Relaxed structures: Pm-3m Ca3SnO(110) on R-3m KErTe2(10-14)

4 cells of Ca3SnO(110) on 3 of KErTe2(10-14), with [001] along [20-2-1]; the film is strained by −0.3% and −2.3% in the plane and +0.7% along its normal. The learned potential PET-MAD placed the film on the substrate, for up to three pairs of terminations. DFT then relaxed up to 6 Å on each side of the interface, with the rest of the substrate held and the rest of the film rigid, and the same atoms of each slab alone.

The interface (84 Ca, 18 Er, 18 K, 28 O, 28 Sn and 36 Te atoms), relaxed in r2SCAN+rVV10:
212
Lattice="0 9.585 0 -13.2855 0 0 0 0 56" pbc="T T F"
Te -8.856 1.958 6.728
Te -4.427 1.958 6.728
Te 0.001 1.958 6.728
K -11.068 8.835 6.865
K -6.639 8.835 6.865
K -2.211 8.835 6.865
Te -8.858 6.11 7.122
Te -4.43 6.11 7.122
Te -0.001 6.11 7.122
Er -11.072 3.94 7.243
Er -6.644 3.94 7.243
Er -2.215 3.94 7.243
K -8.857 1.347 10.207
K -4.428 1.347 10.207
K 0 1.347 10.207
Te -11.074 4.013 10.216
Te -6.645 4.013 10.216
Te -2.217 4.013 10.216
Er -8.86 6.192 10.228
Er -4.432 6.192 10.228
Er -0.003 6.192 10.228
Te -11.073 8.303 10.394
Te -6.645 8.303 10.394
Te -2.216 8.303 10.394
Te -8.857 6.12 13.347
Te -4.428 6.12 13.347
Te 0 6.12 13.347
K -11.071 3.447 13.521
K -6.643 3.447 13.521
K -2.214 3.447 13.521
Er -11.071 8.239 13.521
Er -6.643 8.239 13.521
Er -2.214 8.239 13.521
Te -8.857 0.774 13.696
Te -4.428 0.774 13.696
Te 0 0.774 13.696
Te -11.071 8.166 16.59
Te -6.643 8.166 16.59
Te -2.214 8.166 16.59
Er -8.857 0.7 16.765
Er -4.428 0.7 16.765
Er 0 0.7 16.765
K -8.857 5.493 16.765
K -4.428 5.493 16.765
K 0 5.493 16.765
Te -11.071 2.82 16.94
Te -6.643 2.82 16.94
Te -2.214 2.82 16.94
Te -8.896 0.646 19.823
Te -13.283 0.644 19.899
Te -4.425 0.655 19.854
K -2.189 7.559 19.89
Er -6.67 2.715 19.983
Er -2.171 2.762 19.98
Te -4.457 4.86 20.027
K -6.65 7.578 19.965
Er -11.12 2.774 20.061
Te -8.886 4.876 20.081
K -11.126 7.539 20.137
Te -13.28 4.853 20.409
Er -4.529 4.929 22.928
Er -8.83 4.926 23.027
K -8.812 0.048 23.102
Te -6.681 2.784 23.108
Te -2.321 2.776 23.051
Te -2.297 6.954 23.136
K -4.574 0.082 23.313
Te -11.006 2.775 23.331
Te -6.666 6.965 23.38
K -13.264 0.082 23.583
Er -0.065 4.884 23.72
Te -11.006 6.898 23.779
Ca -8.732 2.482 25.954
Ca -8.657 7.288 26.003
Ca -2.205 2.414 26.061
Ca -2.179 7.355 26.096
Sn -0.73 4.867 27.118
Ca -10.784 4.926 27.151
Ca -10.798 0.074 27.322
O -10.54 2.495 27.412
Sn -7.466 4.865 27.448
Ca -4.197 4.89 27.374
Sn -7.463 0.114 27.453
Ca -4.209 0.094 27.5
Sn -0.817 0.104 27.479
O -3.935 2.495 27.502
O -10.539 7.29 27.477
O -3.936 7.278 27.516
Ca -12.402 2.521 28.843
Ca -5.818 2.506 28.936
Ca -12.41 7.261 28.878
Ca -5.823 7.269 28.935
Ca -9.141 2.511 29.181
Ca -2.483 2.495 29.236
Ca -9.138 7.269 29.209
Ca -2.493 7.287 29.251
Sn -10.748 0.1 30.798
Ca -7.392 0.1 30.786
Sn -4.104 0.098 30.828
Ca -0.706 0.102 30.771
O -7.397 2.5 30.825
O -0.752 2.515 30.804
Sn -10.762 4.887 30.791
Ca -7.396 4.885 30.808
Sn -4.093 4.888 30.791
Ca -0.707 4.885 30.791
O -7.393 7.278 30.827
O -0.751 7.262 30.804
Ca -12.379 2.492 32.491
Ca -9.059 2.494 32.492
Ca -5.737 2.492 32.491
Ca -2.416 2.494 32.492
Ca -12.379 7.285 32.491
Ca -9.059 7.287 32.492
Ca -5.737 7.285 32.491
Ca -2.416 7.287 32.492
Ca -10.717 0.097 34.203
Sn -7.395 0.097 34.203
Ca -4.075 0.097 34.203
Sn -0.752 0.097 34.203
O -10.719 2.494 34.203
O -4.076 2.494 34.203
Ca -10.717 4.89 34.203
Sn -7.395 4.889 34.203
Ca -4.075 4.89 34.203
Sn -0.752 4.889 34.203
O -10.719 7.286 34.203
O -4.076 7.286 34.203
Ca -12.38 2.494 35.915
Ca -9.058 2.492 35.913
Ca -5.738 2.494 35.915
Ca -2.415 2.492 35.913
Ca -12.38 7.287 35.915
Ca -9.058 7.285 35.913
Ca -5.738 7.287 35.915
Ca -2.415 7.285 35.913
Sn -10.716 0.097 37.626
Ca -7.396 0.097 37.626
Sn -4.073 0.097 37.626
Ca -0.753 0.097 37.626
O -7.398 2.494 37.626
O -0.755 2.494 37.626
Sn -10.716 4.889 37.626
Ca -7.396 4.89 37.626
Sn -4.073 4.889 37.626
Ca -0.753 4.89 37.626
O -7.398 7.286 37.626
O -0.755 7.286 37.626
Ca -12.379 2.492 39.336
Ca -9.059 2.494 39.337
Ca -5.737 2.492 39.336
Ca -2.416 2.494 39.337
Ca -12.379 7.285 39.336
Ca -9.059 7.287 39.337
Ca -5.737 7.285 39.336
Ca -2.416 7.287 39.337
Ca -10.717 0.097 41.049
Sn -7.395 0.097 41.049
Ca -4.075 0.097 41.049
Sn -0.752 0.097 41.049
O -10.719 2.494 41.049
O -4.076 2.494 41.049
Ca -10.717 4.89 41.049
Sn -7.395 4.889 41.049
Ca -4.075 4.89 41.049
Sn -0.752 4.889 41.049
O -10.719 7.286 41.049
O -4.076 7.286 41.049
Ca -12.38 2.494 42.76
Ca -9.058 2.492 42.759
Ca -5.738 2.494 42.76
Ca -2.415 2.492 42.759
Ca -12.38 7.287 42.76
Ca -9.058 7.285 42.759
Ca -5.738 7.287 42.76
Ca -2.415 7.285 42.759
Sn -10.743 0.097 44.441
Sn -4.101 0.097 44.441
O -7.396 2.493 44.433
O -0.753 2.493 44.433
Sn -10.743 4.89 44.441
Sn -4.101 4.89 44.441
O -7.396 7.285 44.433
O -0.753 7.285 44.433
Ca -7.368 0.098 44.461
Ca -0.726 0.098 44.461
Ca -7.368 4.89 44.461
Ca -0.726 4.89 44.461
Ca -9.139 2.494 46.035
Ca -2.496 2.494 46.035
Ca -9.139 7.286 46.035
Ca -2.496 7.286 46.035
Ca -12.451 2.494 46.353
Ca -5.808 2.494 46.353
Ca -12.451 7.286 46.353
Ca -5.808 7.286 46.353
Sn -7.465 0.1 47.811
Sn -0.823 0.1 47.811
Sn -7.465 4.892 47.811
Sn -0.823 4.892 47.811
Ca -10.825 0.097 47.937
Ca -4.183 0.097 47.937
O -10.541 2.494 47.873
O -3.898 2.494 47.873
Ca -10.825 4.889 47.937
Ca -4.183 4.889 47.937
O -10.541 7.286 47.873
O -3.898 7.286 47.873
Ca -8.714 2.495 49.233
Ca -2.072 2.495 49.233
Ca -8.714 7.287 49.233
Ca -2.072 7.287 49.233

The strained slab of Pm-3m Ca3SnO(110) alone (84 Ca, 28 O and 28 Sn atoms), relaxed in r2SCAN+rVV10:
140
Lattice="0 9.585 0 -13.2855 0 0 0 0 38.4" pbc="T T F"
Ca -8.712 2.493 7.606
Ca -2.071 2.493 7.606
Ca -8.714 7.285 7.606
Ca -2.07 7.285 7.606
Ca -10.821 0.098 8.918
Ca -4.178 0.096 8.918
Ca -10.821 4.887 8.918
Ca -4.178 4.89 8.918
Sn -7.461 0.096 9.022
Sn -0.818 0.097 9.022
O -10.529 2.493 8.973
O -3.887 2.493 8.974
Sn -7.461 4.889 9.022
Sn -0.818 4.889 9.022
O -10.53 7.285 8.974
O -3.886 7.285 8.973
Ca -12.44 2.492 10.489
Ca -5.796 2.493 10.485
Ca -12.439 7.285 10.485
Ca -5.797 7.285 10.487
Ca -9.142 2.492 10.79
Ca -2.499 2.493 10.79
Ca -9.142 7.285 10.79
Ca -2.499 7.285 10.79
Sn -10.76 0.096 12.363
Ca -7.384 0.096 12.374
Sn -4.117 0.096 12.363
Ca -0.741 0.096 12.374
O -7.402 2.492 12.385
O -0.759 2.492 12.385
Sn -10.76 4.889 12.363
Ca -7.384 4.888 12.374
Sn -4.117 4.889 12.363
Ca -0.741 4.889 12.374
O -7.402 7.285 12.385
O -0.76 7.285 12.385
Ca -12.387 2.491 14.066
Ca -9.066 2.493 14.067
Ca -5.744 2.491 14.066
Ca -2.424 2.493 14.067
Ca -12.387 7.284 14.066
Ca -9.066 7.286 14.067
Ca -5.744 7.284 14.066
Ca -2.424 7.286 14.067
Ca -10.725 0.096 15.778
Sn -7.402 0.096 15.778
Ca -4.082 0.096 15.778
Sn -0.759 0.096 15.778
O -10.726 2.493 15.778
O -4.084 2.493 15.778
Ca -10.725 4.889 15.778
Sn -7.402 4.888 15.778
Ca -4.082 4.889 15.778
Sn -0.759 4.888 15.778
O -10.726 7.285 15.778
O -4.084 7.285 15.778
Ca -12.388 2.493 17.49
Ca -9.065 2.491 17.488
Ca -5.745 2.493 17.49
Ca -2.422 2.491 17.488
Ca -12.388 7.286 17.49
Ca -9.065 7.284 17.488
Ca -5.745 7.286 17.49
Ca -2.422 7.284 17.488
Sn -10.723 0.096 19.201
Ca -7.403 0.096 19.201
Sn -4.081 0.096 19.201
Ca -0.76 0.096 19.201
O -7.405 2.493 19.201
O -0.762 2.493 19.201
Sn -10.723 4.888 19.201
Ca -7.403 4.889 19.201
Sn -4.081 4.888 19.201
Ca -0.76 4.889 19.201
O -7.405 7.285 19.201
O -0.762 7.285 19.201
Ca -12.387 2.491 20.911
Ca -9.066 2.493 20.912
Ca -5.744 2.491 20.911
Ca -2.424 2.493 20.912
Ca -12.387 7.284 20.911
Ca -9.066 7.286 20.912
Ca -5.744 7.284 20.911
Ca -2.424 7.286 20.912
Ca -10.725 0.096 22.624
Sn -7.402 0.096 22.624
Ca -4.082 0.096 22.624
Sn -0.759 0.096 22.624
O -10.726 2.493 22.624
O -4.084 2.493 22.624
Ca -10.725 4.889 22.624
Sn -7.402 4.888 22.624
Ca -4.082 4.889 22.624
Sn -0.759 4.888 22.624
O -10.726 7.285 22.624
O -4.084 7.285 22.624
Ca -12.388 2.493 24.335
Ca -9.065 2.491 24.334
Ca -5.745 2.493 24.335
Ca -2.422 2.491 24.334
Ca -12.388 7.286 24.335
Ca -9.065 7.284 24.334
Ca -5.745 7.286 24.335
Ca -2.422 7.284 24.334
Sn -10.751 0.096 26.016
Ca -7.376 0.097 26.036
Sn -4.108 0.096 26.016
Ca -0.733 0.097 26.036
O -7.403 2.492 26.008
O -0.76 2.492 26.008
Sn -10.751 4.889 26.016
Ca -7.376 4.889 26.036
Sn -4.108 4.889 26.016
Ca -0.733 4.889 26.036
O -7.403 7.284 26.008
O -0.76 7.284 26.008
Ca -9.146 2.493 27.61
Ca -2.503 2.493 27.61
Ca -9.146 7.285 27.61
Ca -2.503 7.285 27.61
Ca -12.458 2.493 27.928
Ca -5.815 2.493 27.928
Ca -12.458 7.285 27.928
Ca -5.815 7.285 27.928
Sn -7.473 0.099 29.386
Sn -0.83 0.099 29.386
O -10.548 2.493 29.448
O -3.905 2.493 29.448
Sn -7.473 4.891 29.386
Sn -0.83 4.891 29.386
O -10.548 7.285 29.448
O -3.905 7.285 29.448
Ca -10.833 0.096 29.512
Ca -4.19 0.096 29.512
Ca -10.833 4.889 29.512
Ca -4.19 4.889 29.512
Ca -8.722 2.494 30.808
Ca -2.079 2.494 30.808
Ca -8.722 7.286 30.808
Ca -2.079 7.286 30.808
